Relaxed point defects in Al2Cr3O12 (Pbcn)

Each is one defect in a periodic cell, named by the atoms that it adds and removes. Nearby atoms may have rearranged, and its site needn't be the most stable one. Unless it was free, the lattice is the bulk crystal's, which may come from another functional.

One interstitial Cu atom (Al8Cr12CuO48, net moment 1 μB), relaxed in r2SCAN with the lattice free:
69
Lattice="-0.066 8.5956 0.0369 -0.0627 8.6325 8.8173 11.9029 17.0988 0.0785" pbc="T T T"
O 8.827 14.121 0.123
O 2.769 6.786 0.184
Al 7.28 19.308 0.349
Al 10.411 23.575 0.39
O 0.195 7.304 0.663
O 1.987 9.272 0.749
O 5.551 11.139 0.671
O 4.49 13.591 0.995
Cr 1.724 7.694 1.068
Cr 4.207 11.977 1.07
O 5.023 16.266 1.085
O 0.769 2.882 1.32
O 11.018 22.085 1.362
O 7.131 17.843 1.606
O 7.82 20.369 1.831
O 9.765 15.842 1.863
Cr 0.071 4.045 2.224
Cr 5.956 16.907 2.259
O 3.79 11.557 2.594
O 1.951 7.481 2.681
O 1.252 4.978 2.885
O 6.637 15.697 3.125
O 5.018 17.824 3.233
Cr 7.626 20.545 3.449
Cr 10.141 24.839 3.417
O 11.064 20.472 3.482
O 10.406 26.451 3.53
O 6.098 20.144 3.849
O 7.87 22.118 3.831
O 11.467 23.977 3.821
Al 1.368 6.436 4.122
Al 4.482 10.735 4.131
O 8.69 19.628 4.298
O 2.849 9.89 4.399
O 8.891 24.453 4.488
O 3.082 14.669 4.641
Al 7.214 23.585 4.751
Al 10.4 27.841 4.838
O 0.317 10.329 5.086
O 5.677 14.157 5.147
O 3.888 12.193 5.161
O 1.381 7.879 5.358
Cr 1.669 9.498 5.459
O 0.676 13.837 5.453
Cr 4.131 13.764 5.517
O 6.75 16.54 5.663
O 5.085 18.625 5.771
O 10.536 29.265 6.117
O 9.834 26.7 6.199
Cu 9.249 24.725 6.326
O 8.091 23.017 6.376
Cr 5.786 17.446 6.642
Cr 11.705 30.252 6.727
O 2.11 9.933 6.972
O 3.905 13.976 7.126
O 4.611 16.5 7.284
O 0.811 12.283 7.588
O 10.996 31.435 7.608
O 6.712 18.113 7.81
O 7.302 20.791 7.888
Cr 7.57 22.418 7.875
Cr 10.105 26.74 7.936
O 9.815 25.017 8.125
O 6.22 23.265 8.25
O 11.677 27.051 8.251
Al 1.392 10.771 8.53
Al 4.486 15.073 8.554
O 2.954 20.222 8.844
O 8.984 27.598 8.784
